Relaxed point defects in Er6PtBr10 (P-1)

Each is one defect in a periodic cell, named by the atoms that it adds and removes. Nearby atoms may have rearranged, and its site needn't be the most stable one. Unless it was free, the lattice is the bulk crystal's, which may come from another functional.

Er in place of one Br atom (Br29Er19Pt3, charge -2, atomic moments summing to 1.6 μB), loosely relaxed in r2SCAN+rVV10:
51
Lattice="-3.5308 5.4036 8.2582 -6.0227 3.2587 -8.2884 -11.8558 -8.5612 0.0783" pbc="T T T"
Er -15.77 -4.692 -6.702
Br -12.961 -0.585 -6.69
Er -7.107 2.121 -6.157
Br -13.197 -4.217 -5.237
Br -4.837 2.492 -4.428
Br -12.062 2.615 -4.385
Br -8.352 0.869 -3.908
Br -11.713 -1.004 -3.153
Br -18.821 -1.097 -2.895
Br -15.576 -3.083 -2.302
Br -10.691 5.567 -2.342
Br -8.491 -3.152 -2.241
Er -6.252 1.091 -2.114
Er -13.111 1.254 -2.054
Br -12.038 -4.922 -1.674
Br -7.193 3.824 -1.509
Er -16.265 -0.565 -1.358
Er -13.141 -2.266 -1.014
Er -9.708 -0.868 -0.931
Br -3.612 1.818 -0.779
Br -10.667 2.137 -0.832
Er -8.506 6.319 -0.781
Er -6.344 -2.354 -0.737
Br -17.736 1.89 -0.639
Pt -7.25 0.001 0.036
Pt -21.387 0.101 0.041
Pt -14.108 0.021 0.074
Er -12.916 -6.237 0.752
Br -3.598 -1.814 0.752
Er -8.239 2.342 0.783
Br -17.806 -1.744 0.855
Er -15.085 2.372 0.921
Br -14.296 -3.798 1.514
Er -5.149 0.608 1.508
Er -11.867 0.76 1.492
Br -9.407 4.949 1.53
Er -11.467 -2.463 1.689
Br -10.667 -5.289 2.234
Er -15.16 -1.134 2.177
Er -8.52 -0.983 2.165
Br -5.964 3.17 2.241
Br -12.917 3.288 2.324
Br -2.517 1.237 2.924
Br -9.585 1.541 3.193
Br -12.898 -0.858 3.905
Br -16.474 -2.53 4.441
Br -9.419 -2.471 4.545
Br -8.181 4.229 5.354
Er -14.279 -2.01 6.222
Br -8.323 0.574 6.842
Er -5.641 4.764 6.773

Er in place of one Br atom (Br29Er19Pt3, charge -4, atomic moments summing to 2.9 μB), relaxed in r2SCAN+rVV10:
51
Lattice="-3.5308 5.4036 8.2582 -6.0227 3.2587 -8.2884 -11.8558 -8.5612 0.0783" pbc="T T T"
Er -15.81 -4.424 -6.836
Br -13.222 -0.572 -6.781
Er -7.115 2.281 -6.113
Br -16.636 -2.022 -5.597
Br -13.257 -4.145 -5.315
Br -4.886 2.631 -4.392
Br -8.374 0.869 -3.89
Br -11.785 -1.078 -3.187
Br -18.871 -1.009 -2.849
Br -8.473 -3.171 -2.28
Br -15.337 -3.071 -2.19
Er -6.245 1.199 -2.118
Er -13.086 1.171 -2.033
Br -12.086 -4.716 -1.929
Er -16.254 -0.617 -1.418
Br -7.234 3.867 -1.448
Er -9.701 -0.711 -1.096
Er -6.267 -2.253 -0.773
Br -17.626 2.039 -0.786
Br -10.69 2.201 -0.824
Er -8.532 6.434 -0.764
Br -3.677 1.883 -0.747
Er -12.909 -2.228 -0.632
Pt -7.24 0.049 0.014
Pt -0.054 0.043 0.009
Er -9.92 -4.041 0.09
Pt -14.209 0.062 0.095
Er -12.654 -5.95 0.734
Br -3.645 -1.775 0.772
Br -17.846 -1.686 0.82
Er -8.317 2.326 0.807
Er -15.1 2.396 0.888
Er -11.881 0.507 1.395
Br -14.403 -3.745 1.497
Er -5.166 0.65 1.53
Br -9.455 4.997 1.541
Er -8.567 -1.133 2.026
Er -15.24 -1.119 2.189
Br -12.887 3.158 2.306
Br -6.066 3.17 2.306
Br -2.553 1.323 2.946
Br -9.663 1.357 3.181
Br -12.999 -0.774 3.902
Br -6.097 -0.67 3.865
Br -16.54 -2.412 4.476
Br -9.394 -2.376 4.562
Br -8.228 4.294 5.301
Br -4.733 2.395 5.976
Er -14.272 -1.802 6.373
Er -5.668 4.908 6.788
Br -8.293 0.641 6.865

Er in place of one Br atom (Br29Er19Pt3, charge +3, atomic moments summing to 0.9 μB), loosely relaxed in r2SCAN+rVV10:
51
Lattice="-3.5308 5.4036 8.2582 -6.0227 3.2587 -8.2884 -11.8558 -8.5612 0.0783" pbc="T T T"
Er -15.812 -4.75 -6.7
Br -13.168 -0.501 -6.725
Er -7.14 2.113 -6.149
Br -13.243 -4.194 -5.269
Br -11.943 2.55 -4.416
Br -4.929 2.55 -4.395
Br -8.391 0.8 -3.831
Br -11.817 -0.982 -3.075
Br -18.857 -1.092 -2.923
Br -15.272 -3.059 -2.327
Br -8.429 -3.085 -2.275
Er -6.223 1.233 -2.098
Er -13.168 1.354 -2.101
Er -16.297 -0.682 -1.525
Br -11.777 -4.746 -1.441
Er -9.462 -0.451 -1.389
Br -7.184 3.856 -1.429
Er -6.121 -2.218 -0.779
Er -8.603 6.339 -0.823
Er -13.086 -2.125 -0.75
Br -3.66 1.875 -0.741
Br -10.719 2.091 -0.689
Pt -0.043 0.019 0.004
Pt -14.234 0.094 0.026
Pt -7.245 0.08 0.043
Er -9.638 -3.689 0.151
Er -13.006 -6.275 0.843
Br -17.837 -1.751 0.758
Br -3.667 -1.804 0.751
Er -15.235 2.359 0.869
Er -8.195 2.492 0.874
Br -14.086 -3.646 1.485
Er -5.093 0.707 1.548
Br -9.541 4.935 1.514
Er -12.118 0.732 1.569
Er -15.331 -1.139 2.16
Er -8.249 -0.939 2.232
Br -10.638 -5.263 2.256
Br -13.067 3.217 2.336
Br -5.954 3.212 2.312
Br -2.573 1.209 2.99
Br -9.673 1.338 3.101
Br -13.075 -0.728 3.872
Br -9.435 -2.363 4.504
Br -16.597 -2.338 4.489
Br -8.247 4.322 5.309
Br -4.783 2.295 5.979
Er -14.336 -2.068 6.185
Er -5.672 4.788 6.743
Br -8.42 0.607 6.836
Br -11.852 -1.182 7.659

Er in place of one Br atom (Br29Er19Pt3, charge +1, atomic moments summing to 0.8 μB), loosely relaxed in r2SCAN+rVV10:
51
Lattice="-3.5308 5.4036 8.2582 -6.0227 3.2587 -8.2884 -11.8558 -8.5612 0.0783" pbc="T T T"
Er -15.793 -4.717 -6.692
Br -13.101 -0.478 -6.721
Er -7.134 2.115 -6.159
Br -13.244 -4.177 -5.247
Br -12.041 2.583 -4.422
Br -4.917 2.554 -4.401
Br -8.389 0.823 -3.855
Br -11.81 -0.972 -3.121
Br -18.851 -1.081 -2.9
Br -15.302 -3.071 -2.297
Br -8.423 -3.099 -2.276
Er -6.222 1.215 -2.092
Er -13.212 1.323 -2.087
Er -16.272 -0.645 -1.472
Br -7.207 3.853 -1.463
Br -11.774 -4.741 -1.402
Er -9.483 -0.483 -1.385
Er -13.047 -2.156 -0.772
Er -6.149 -2.207 -0.777
Er -8.578 6.347 -0.805
Br -3.638 1.881 -0.744
Br -10.729 2.102 -0.737
Pt -14.219 0.081 0.03
Pt -7.263 0.058 0.037
Pt -11.878 -8.536 0.085
Er -9.622 -3.541 0.243
Br -3.649 -1.813 0.746
Br -17.849 -1.753 0.787
Er -8.227 2.418 0.838
Er -12.99 -6.266 0.852
Er -15.215 2.378 0.866
Br -14.087 -3.677 1.507
Er -12.084 0.645 1.507
Er -5.134 0.665 1.524
Br -9.516 4.936 1.516
Er -15.288 -1.112 2.129
Er -8.4 -1.036 2.183
Br -10.639 -5.277 2.282
Br -13.014 3.192 2.319
Br -5.977 3.194 2.282
Br -2.582 1.199 2.982
Br -9.69 1.345 3.1
Br -13.06 -0.727 3.891
Br -9.49 -2.356 4.54
Br -16.574 -2.339 4.491
Br -8.213 4.321 5.294
Br -4.763 2.314 5.977
Er -14.316 -2.033 6.202
Er -5.661 4.81 6.749
Br -8.427 0.634 6.82
Br -11.855 -1.161 7.678

Er in place of one Br atom (Br29Er19Pt3, charge -1, atomic moments summing to 2.2 μB), loosely relaxed in r2SCAN+rVV10:
51
Lattice="-3.5308 5.4036 8.2582 -6.0227 3.2587 -8.2884 -11.8558 -8.5612 0.0783" pbc="T T T"
Pt -17.863 -5.289 -8.203
Er -15.775 -4.683 -6.7
Br -12.975 -0.559 -6.69
Er -7.109 2.112 -6.152
Br -13.182 -4.216 -5.249
Br -4.849 2.503 -4.429
Br -12.066 2.623 -4.383
Br -8.349 0.847 -3.903
Br -15.441 0.748 -3.768
Br -11.714 -1.012 -3.12
Br -18.817 -1.098 -2.888
Br -15.606 -3.1 -2.256
Br -10.697 5.562 -2.332
Br -8.49 -3.169 -2.191
Er -6.26 1.118 -2.11
Er -13.123 1.259 -2.074
Br -11.954 -4.874 -1.614
Br -7.207 3.837 -1.502
Er -16.28 -0.561 -1.358
Er -13.197 -2.27 -1.022
Er -9.608 -0.837 -0.992
Br -3.619 1.813 -0.782
Br -10.655 2.088 -0.812
Er -8.521 6.341 -0.784
Er -6.302 -2.33 -0.725
Br -17.742 1.9 -0.644
Pt -14.1 0.034 0.071
Pt -7.24 0.015 0.051
Br -3.608 -1.812 0.729
Er -12.947 -6.242 0.753
Er -8.186 2.372 0.795
Br -17.816 -1.739 0.863
Er -15.119 2.381 0.897
Er -5.126 0.623 1.504
Er -11.898 0.771 1.49
Br -9.432 4.934 1.509
Br -14.286 -3.808 1.58
Er -11.485 -2.487 1.624
Br -10.685 -5.262 2.213
Er -15.179 -1.146 2.155
Er -8.462 -1.027 2.166
Br -5.941 3.176 2.26
Br -12.95 3.254 2.336
Br -2.529 1.221 2.922
Br -9.58 1.492 3.155
Br -12.852 -0.933 3.841
Br -16.495 -2.455 4.458
Br -8.187 4.245 5.371
Er -14.286 -2.023 6.23
Br -8.345 0.564 6.822
Er -5.621 4.77 6.764

Er in place of one Br atom (Br29Er19Pt3, charge -3, atomic moments summing to 2.1 μB), loosely relaxed in r2SCAN+rVV10:
51
Lattice="-3.5308 5.4036 8.2582 -6.0227 3.2587 -8.2884 -11.8558 -8.5612 0.0783" pbc="T T T"
Er -15.811 -4.469 -6.807
Br -13.198 -0.565 -6.769
Er -7.126 2.271 -6.117
Br -16.618 -2.035 -5.608
Br -13.234 -4.159 -5.311
Br -4.891 2.618 -4.396
Br -8.386 0.863 -3.879
Br -11.813 -1.03 -3.117
Br -18.832 -1.008 -2.832
Br -8.459 -3.172 -2.288
Br -15.304 -3.058 -2.202
Er -13.144 1.245 -2.074
Er -6.244 1.199 -2.12
Br -12.065 -4.726 -1.932
Br -7.239 3.864 -1.465
Er -16.233 -0.619 -1.39
Er -9.642 -0.692 -1.137
Er -6.261 -2.247 -0.754
Br -3.671 1.884 -0.757
Br -17.636 2.037 -0.755
Br -10.728 2.167 -0.818
Er -8.541 6.418 -0.776
Er -12.928 -2.282 -0.609
Pt -0.047 0.036 0.008
Pt -7.265 0.057 0.014
Er -9.911 -4.039 0.085
Pt -14.133 0.069 0.086
Er -12.661 -5.974 0.743
Br -3.65 -1.769 0.767
Br -17.827 -1.694 0.828
Er -8.306 2.355 0.798
Er -15.132 2.383 0.874
Br -14.405 -3.753 1.488
Er -11.932 0.588 1.512
Er -5.167 0.66 1.514
Br -9.475 4.989 1.526
Er -8.591 -1.145 2.01
Er -15.231 -1.119 2.175
Br -12.932 3.202 2.304
Br -6.068 3.175 2.298
Br -2.559 1.319 2.931
Br -9.644 1.354 3.171
Br -6.114 -0.664 3.843
Br -12.972 -0.803 3.887
Br -16.505 -2.421 4.462
Br -9.425 -2.374 4.567
Br -8.236 4.294 5.308
Br -4.737 2.393 5.967
Er -14.269 -1.822 6.367
Er -5.665 4.907 6.777
Br -8.299 0.644 6.863

Pt in place of one Er atom (Br30Er17Pt4, charge +1), loosely relaxed in r2SCAN+rVV10:
51
Lattice="-3.5308 5.4036 8.2582 -6.0227 3.2587 -8.2884 -11.8558 -8.5612 0.0783" pbc="T T T"
Pt -17.7 -5.162 -7.972
Br -9.489 1.478 -7.463
Br -16.654 -2.536 -6.008
Er -7.05 2.121 -5.948
Br -13.26 -4.146 -5.156
Br -12.031 2.421 -4.428
Br -4.943 2.562 -4.329
Br -15.337 0.543 -3.99
Br -8.326 0.816 -3.808
Br -11.821 -1.044 -2.911
Br -8.309 -2.829 -2.514
Br -15.47 -3.061 -2.376
Er -13.35 1.268 -2.111
Er -6.074 1.284 -2.041
Br -10.461 5.771 -1.982
Er -16.637 -0.599 -1.594
Br -7.513 3.74 -1.52
Er -9.305 -0.513 -1.434
Br -11.875 -4.805 -1.317
Br -14.113 3.919 -1.342
Er -6.163 -2.271 -0.856
Er -13.376 -2.266 -0.835
Br -10.838 1.92 -0.648
Br -3.493 1.909 -0.616
Er -8.028 6.461 -0.538
Pt -14.496 0.019 -0.02
Pt -7.163 0.059 0.047
Pt -18.56 0.213 0.216
Br -17.449 -2.857 0.717
Er -15.679 2.296 0.743
Br -10.866 -1.717 0.75
Er -8.201 2.371 0.907
Er -12.868 -6.07 1.004
Br -7.232 -3.763 1.342
Er -12.41 0.738 1.543
Br -14.096 -3.632 1.573
Er -5.064 0.626 1.575
Br -9.351 5.044 1.611
Er -8.269 -1.183 2.096
Er -15.775 -1.081 2.105
Br -13.391 3.175 2.258
Br -6.128 2.877 2.713
Br -9.797 1.134 2.987
Br -2.502 1.2 3.042
Br -13.374 -0.695 3.748
Br -16.335 -2.393 4.779
Br -13.08 -4.379 5.177
Br -7.995 4.383 5.451
Er -13.824 -1.849 6.363
Br -11.285 -0.765 6.618
Er -5.473 4.902 6.961

Pt in place of one Er atom (Br30Er17Pt4, charge +3), loosely relaxed in r2SCAN+rVV10:
51
Lattice="-3.5308 5.4036 8.2582 -6.0227 3.2587 -8.2884 -11.8558 -8.5612 0.0783" pbc="T T T"
Pt -17.884 -5.271 -8.138
Br -13.04 -0.502 -6.79
Er -15.709 -4.627 -6.452
Er -7.012 1.984 -5.937
Br -8.458 4.365 -5.243
Br -13.154 -4.197 -5.138
Br -4.834 2.464 -4.351
Br -8.888 0.779 -4.249
Br -11.824 -1.132 -2.987
Br -15.466 -3.039 -2.277
Br -8.222 -2.941 -2.308
Er -13.242 1.205 -2.075
Pt -7.414 1.402 -1.916
Er -9.285 -0.456 -1.808
Br -7.094 4.259 -1.576
Br -11.889 -4.812 -1.353
Er -16.391 -0.575 -1.436
Br -14.351 3.775 -1.417
Er -5.962 -2.396 -0.847
Er -13.293 -2.306 -0.763
Er -8.558 6.501 -0.787
Br -10.73 1.932 -0.748
Br -3.516 1.749 -0.619
Br -17.819 1.947 -0.595
Pt -6.918 -0.085 0.036
Pt -14.251 0.02 0.047
Er -8.068 2.593 0.393
Br -10.514 -1.705 0.604
Br -3.551 -1.867 0.68
Er -12.882 -6.319 0.881
Br -17.919 -1.683 0.867
Er -15.243 2.322 0.899
Br -9.499 4.904 1.409
Br -14.185 -3.783 1.533
Er -12.118 0.647 1.528
Er -4.883 0.567 1.599
Br -5.932 3.035 2.102
Er -8.105 -1.25 2.169
Er -15.271 -1.168 2.17
Br -13.018 3.113 2.329
Br -10.737 -5.451 2.436
Br -9.404 1.229 2.663
Br -13.007 -0.692 3.898
Br -6.052 -0.569 3.927
Br -9.438 -2.44 4.445
Br -16.509 -2.365 4.506
Br -8.124 4.087 5.305
Br -12.932 -4.185 5.385
Br -4.646 2.39 5.94
Er -14.26 -1.859 6.208
Er -5.741 4.791 6.651

Pt in place of one Er atom (Br30Er17Pt4, charge -1, atomic moments summing to 1.6 μB), relaxed in r2SCAN+rVV10:
51
Lattice="-3.5308 5.4036 8.2582 -6.0227 3.2587 -8.2884 -11.8558 -8.5612 0.0783" pbc="T T T"
Pt -6.003 3.256 -8.205
Er -15.81 -4.708 -6.552
Er -7.059 2.095 -6.05
Br -13.203 -4.128 -5.191
Br -4.86 2.448 -4.373
Br -8.933 1.01 -4.181
Br -11.801 -1.075 -2.965
Br -18.868 -1.055 -2.874
Pt -6.662 0.032 -2.447
Br -10.682 5.538 -2.256
Br -15.464 -3.032 -2.216
Br -8.484 -3.194 -2.067
Er -13.213 1.274 -2.057
Er -9.127 -0.481 -1.799
Br -11.947 -4.774 -1.413
Er -16.366 -0.534 -1.415
Br -7.285 3.854 -1.424
Er -6.047 -2.173 -1.137
Er -13.249 -2.246 -0.74
Br -3.528 1.845 -0.663
Br -10.627 1.901 -0.738
Er -8.523 6.326 -0.741
Br -17.807 1.935 -0.611
Pt -14.248 0.094 0.053
Pt -7.101 0.149 0.106
Br -3.661 -1.768 0.652
Br -10.649 -1.726 0.695
Er -8.098 2.479 0.799
Er -12.904 -6.258 0.891
Br -17.815 -1.744 0.855
Er -15.264 2.42 0.865
Br -6.974 -3.617 1.439
Er -12.14 0.695 1.533
Er -4.961 0.706 1.512
Br -14.131 -3.667 1.591
Br -9.556 4.855 1.566
Er -8.198 -1.141 2.078
Er -15.289 -1.079 2.178
Br -5.821 3.222 2.188
Br -10.654 -5.399 2.367
Br -13.039 3.174 2.359
Br -9.605 1.212 2.973
Br -2.516 1.23 3.045
Br -13.042 -0.694 3.915
Br -6.104 -0.545 3.865
Br -16.485 -2.375 4.503
Br -9.42 -2.402 4.485
Br -7.74 3.923 5.099
Er -14.302 -1.986 6.318
Br -8.311 0.595 6.846
Er -5.604 4.81 6.786

Pt in place of one Er atom (Br30Er17Pt4, charge -3), loosely relaxed in r2SCAN+rVV10:
51
Lattice="-3.5308 5.4036 8.2582 -6.0227 3.2587 -8.2884 -11.8558 -8.5612 0.0783" pbc="T T T"
Pt -6.013 3.254 -8.246
Br -13.073 -0.487 -6.842
Er -15.811 -4.696 -6.612
Er -7.022 2.038 -6.074
Br -13.218 -4.134 -5.201
Br -8.473 4.417 -5.219
Br -8.784 0.748 -4.352
Br -4.783 2.464 -4.433
Br -12.077 2.598 -4.37
Br -18.884 -0.97 -2.954
Br -11.769 -1.137 -2.922
Br -8.236 -3.041 -2.416
Br -15.356 -3.049 -2.271
Br -10.684 5.553 -2.338
Er -13.216 1.208 -2.05
Pt -7.533 1.41 -2.044
Er -9.151 -0.512 -1.565
Br -6.838 4.244 -1.51
Br -11.894 -4.762 -1.393
Er -16.365 -0.603 -1.43
Er -6.011 -2.22 -0.907
Er -8.524 6.341 -0.808
Er -13.208 -2.26 -0.69
Br -3.493 1.848 -0.672
Br -17.815 1.923 -0.679
Br -10.804 1.917 -0.664
Pt -7.019 -0.072 0.114
Pt -14.277 0.044 0.067
Er -7.949 2.419 0.426
Br -3.523 -1.887 0.66
Br -10.724 -1.825 0.801
Er -15.3 2.38 0.819
Er -12.93 -6.292 0.898
Br -17.83 -1.703 0.872
Br -9.434 4.812 1.442
Er -4.969 0.645 1.502
Er -12.142 0.677 1.54
Br -14.172 -3.709 1.612
Er -8.214 -1.112 2.096
Br -5.797 3.228 2.135
Er -15.318 -1.104 2.187
Br -10.659 -5.393 2.346
Br -13.119 3.143 2.322
Br -9.63 1.222 2.915
Br -13.092 -0.661 3.94
Br -9.437 -2.477 4.504
Br -16.546 -2.362 4.502
Br -7.963 4.053 5.236
Er -14.34 -1.974 6.286
Br -8.354 0.515 6.801
Er -5.66 4.802 6.786

Pt in place of one Er atom (Br30Er17Pt4, charge +2, atomic moments summing to 0.8 μB), loosely relaxed in r2SCAN+rVV10:
51
Lattice="-3.5308 5.4036 8.2582 -6.0227 3.2587 -8.2884 -11.8558 -8.5612 0.0783" pbc="T T T"
Pt -17.872 -5.277 -8.145
Br -13.052 -0.482 -6.798
Er -15.76 -4.634 -6.525
Er -6.978 2.029 -6
Br -13.19 -4.179 -5.158
Br -8.489 4.371 -5.22
Br -4.789 2.45 -4.394
Br -12.064 2.645 -4.365
Br -8.805 0.753 -4.25
Br -11.819 -1.119 -2.994
Br -15.449 -3.047 -2.294
Br -8.219 -2.932 -2.292
Br -10.707 5.584 -2.34
Er -13.248 1.198 -2.065
Pt -7.418 1.388 -1.921
Er -9.291 -0.453 -1.8
Br -7.025 4.199 -1.583
Br -11.901 -4.778 -1.372
Er -16.383 -0.59 -1.44
Br -14.358 3.782 -1.419
Er -5.946 -2.364 -0.847
Er -13.295 -2.293 -0.758
Er -8.552 6.425 -0.834
Br -10.739 1.925 -0.739
Br -3.52 1.761 -0.595
Br -17.815 1.935 -0.631
Pt -6.94 -0.084 0.053
Pt -14.264 0.035 0.058
Er -8.071 2.58 0.401
Br -10.54 -1.698 0.612
Br -3.555 -1.856 0.7
Br -17.89 -1.698 0.839
Er -12.875 -6.261 0.917
Er -15.281 2.335 0.892
Br -9.481 4.858 1.407
Er -12.14 0.653 1.541
Br -14.208 -3.738 1.554
Er -4.879 0.575 1.597
Br -5.955 3.023 2.131
Er -8.118 -1.249 2.174
Er -15.304 -1.14 2.179
Br -13.05 3.122 2.33
Br -10.682 -5.399 2.412
Br -9.42 1.218 2.677
Br -13.038 -0.677 3.906
Br -16.52 -2.377 4.503
Br -9.445 -2.425 4.458
Br -8.09 4.12 5.337
Br -12.893 -4.202 5.365
Er -14.3 -1.902 6.245
Er -5.667 4.792 6.712

Pt in place of one Er atom (Br30Er17Pt4, charge -2, atomic moments summing to 0.8 μB), relaxed in r2SCAN+rVV10:
51
Lattice="-3.5308 5.4036 8.2582 -6.0227 3.2587 -8.2884 -11.8558 -8.5612 0.0783" pbc="T T T"
Pt -17.842 -5.306 -8.127
Br -12.974 -0.372 -6.795
Er -15.802 -4.713 -6.554
Er -7.066 2.09 -6.046
Br -13.198 -4.131 -5.191
Br -4.844 2.451 -4.379
Br -8.991 1.119 -4.185
Br -11.82 -1.072 -2.978
Br -18.86 -1.057 -2.871
Pt -6.738 -0.004 -2.527
Br -10.648 5.54 -2.271
Br -15.458 -3.036 -2.21
Er -13.219 1.281 -2.068
Br -8.501 -3.206 -1.989
Er -9.145 -0.468 -1.78
Br -11.948 -4.771 -1.419
Er -16.353 -0.532 -1.413
Br -7.278 3.857 -1.45
Er -6.036 -2.11 -1.104
Br -10.696 1.955 -0.757
Er -13.233 -2.223 -0.736
Br -3.492 1.838 -0.666
Er -8.514 6.314 -0.724
Br -17.801 1.93 -0.61
Pt -14.248 0.108 0.061
Pt -7.101 0.115 0.095
Br -10.726 -1.772 0.744
Br -3.576 -1.815 0.654
Er -8.114 2.407 0.739
Er -12.895 -6.262 0.887
Br -17.804 -1.75 0.86
Er -15.258 2.44 0.864
Er -12.117 0.706 1.515
Er -4.945 0.654 1.502
Br -14.154 -3.672 1.576
Br -9.529 4.855 1.574
Er -8.226 -1.144 2.029
Er -15.281 -1.077 2.178
Br -5.831 3.183 2.167
Br -10.636 -5.393 2.358
Br -13.038 3.172 2.383
Br -9.614 1.221 2.977
Br -2.466 1.26 3.042
Br -13.042 -0.682 3.914
Br -6.165 -0.51 3.884
Br -16.471 -2.378 4.503
Br -9.448 -2.397 4.5
Br -7.697 3.917 5.122
Er -14.289 -1.985 6.318
Br -8.336 0.598 6.85
Er -5.592 4.801 6.793

Pt in place of one Br atom (Br29Er18Pt4, charge +1), relaxed in r2SCAN+rVV10:
51
Lattice="-3.5308 5.4036 8.2582 -6.0227 3.2587 -8.2884 -11.8558 -8.5612 0.0783" pbc="T T T"
Pt -6.02 3.258 -8.244
Br -13.007 -0.527 -6.755
Er -15.784 -4.688 -6.649
Er -7.123 2.087 -6.141
Br -13.185 -4.251 -5.225
Br -4.926 2.474 -4.365
Br -12.05 2.566 -4.434
Br -8.358 0.779 -3.811
Br -11.855 -1.044 -3.116
Br -18.884 -1.102 -2.903
Br -15.399 -3.051 -2.344
Br -8.422 -3.135 -2.29
Br -10.748 5.53 -2.294
Er -6.199 1.133 -2.059
Er -13.17 1.283 -2.133
Er -16.339 -0.643 -1.481
Br -11.919 -4.795 -1.444
Er -9.48 -0.694 -1.375
Br -14.321 3.802 -1.415
Br -7.143 3.791 -1.392
Er -6.235 -2.415 -0.807
Er -13.15 -2.205 -0.783
Br -10.682 2.005 -0.763
Er -8.548 6.329 -0.792
Br -3.65 1.793 -0.724
Br -17.732 1.852 -0.639
Pt -7.205 0.002 0.026
Pt -14.215 0.052 0.044
Pt -10.762 -1.746 0.728
Br -17.825 -1.771 0.812
Br -3.63 -1.849 0.769
Er -12.866 -6.22 0.89
Er -15.163 2.327 0.928
Er -8.2 2.412 0.864
Br -14.35 -3.747 1.394
Er -11.963 0.56 1.512
Br -9.488 4.892 1.528
Er -5.058 0.608 1.567
Er -8.364 -1.162 2.038
Er -15.264 -1.189 2.213
Br -10.633 -5.371 2.3
Br -12.964 3.111 2.348
Br -5.965 3.109 2.347
Br -2.543 1.191 2.998
Br -9.552 1.273 3.103
Br -13.047 -0.788 3.903
Br -16.545 -2.424 4.514
Br -9.429 -2.382 4.516
Br -8.221 4.242 5.361
Er -14.301 -1.989 6.276
Er -5.627 4.763 6.8

Pt in place of one Br atom (Br29Er18Pt4, charge -1), loosely relaxed in r2SCAN+rVV10:
51
Lattice="-3.5308 5.4036 8.2582 -6.0227 3.2587 -8.2884 -11.8558 -8.5612 0.0783" pbc="T T T"
Br -13.11 -0.531 -6.78
Er -15.777 -4.666 -6.695
Er -7.102 2.104 -6.172
Br -13.212 -4.194 -5.25
Br -4.854 2.486 -4.425
Br -12.058 2.572 -4.422
Br -8.343 0.813 -3.869
Br -11.817 -1.048 -3.108
Br -18.869 -1.088 -2.916
Br -15.392 -3.073 -2.267
Br -8.381 -3.075 -2.333
Br -10.744 5.562 -2.328
Er -6.176 1.175 -2.109
Er -13.194 1.262 -2.103
Br -11.932 -4.804 -1.475
Er -16.298 -0.602 -1.451
Br -7.186 3.838 -1.49
Er -9.431 -0.668 -1.323
Er -6.231 -2.311 -0.788
Br -10.684 2.025 -0.792
Er -8.537 6.344 -0.813
Er -13.089 -2.2 -0.736
Br -3.595 1.842 -0.745
Br -17.777 1.896 -0.681
Pt -7.199 0.036 0.01
Pt -14.224 0.076 0.03
Pt -11.85 -8.551 0.085
Br -3.619 -1.823 0.745
Br -17.83 -1.761 0.805
Pt -10.729 -1.812 0.755
Er -8.187 2.375 0.805
Er -12.873 -6.219 0.853
Er -15.159 2.4 0.881
Br -14.234 -3.741 1.507
Er -11.99 0.517 1.451
Er -5.111 0.623 1.51
Br -9.477 4.907 1.49
Er -8.384 -1.152 2.056
Er -15.249 -1.118 2.148
Br -10.651 -5.395 2.328
Br -12.941 3.14 2.3
Br -5.958 3.16 2.287
Br -2.547 1.188 2.959
Br -9.593 1.302 3.074
Br -13.073 -0.698 3.922
Br -16.537 -2.409 4.475
Br -9.455 -2.4 4.512
Br -8.182 4.264 5.314
Er -14.294 -1.982 6.239
Br -8.307 0.61 6.829
Er -5.631 4.797 6.765

Pt in place of one Br atom (Br29Er18Pt4, charge -3, atomic moments summing to 1.3 μB), relaxed in r2SCAN+rVV10:
51
Lattice="-3.5308 5.4036 8.2582 -6.0227 3.2587 -8.2884 -11.8558 -8.5612 0.0783" pbc="T T T"
Pt -17.874 -5.297 -8.194
Br -13.105 -0.543 -6.789
Er -15.758 -4.672 -6.722
Er -7.095 2.108 -6.167
Br -13.229 -4.209 -5.241
Br -4.838 2.484 -4.426
Br -8.344 0.837 -3.881
Br -11.823 -1.034 -3.173
Br -18.856 -1.086 -2.905
Br -8.361 -3.067 -2.398
Br -15.374 -3.073 -2.25
Er -13.18 1.223 -2.064
Er -6.165 1.163 -2.113
Br -12.007 -4.869 -1.529
Br -7.211 3.839 -1.524
Er -16.266 -0.602 -1.422
Er -9.492 -0.666 -1.337
Er -6.273 -2.321 -0.8
Br -10.676 2.108 -0.833
Er -8.519 6.354 -0.8
Er -13.005 -2.218 -0.694
Br -3.592 1.829 -0.739
Br -17.763 1.91 -0.682
Pt -7.192 0.019 -0.017
Pt -14.218 0.078 0.074
Pt -10.766 -1.754 0.729
Br -3.609 -1.822 0.749
Br -17.826 -1.773 0.822
Er -8.217 2.321 0.768
Er -12.844 -6.198 0.857
Er -15.144 2.395 0.9
Br -14.33 -3.784 1.498
Er -11.928 0.533 1.461
Er -5.146 0.602 1.517
Br -9.427 4.917 1.51
Er -8.511 -1.167 2.026
Er -15.207 -1.13 2.171
Br -5.977 3.162 2.249
Br -12.925 3.198 2.278
Br -10.647 -5.446 2.379
Br -2.539 1.192 2.953
Br -9.57 1.381 3.095
Br -6.098 -0.657 3.868
Br -13.096 -0.666 3.99
Br -16.537 -2.453 4.472
Br -9.419 -2.437 4.536
Br -8.155 4.255 5.319
Br -4.703 2.326 5.95
Er -14.291 -1.977 6.254
Br -8.297 0.612 6.842
Er -5.625 4.808 6.783
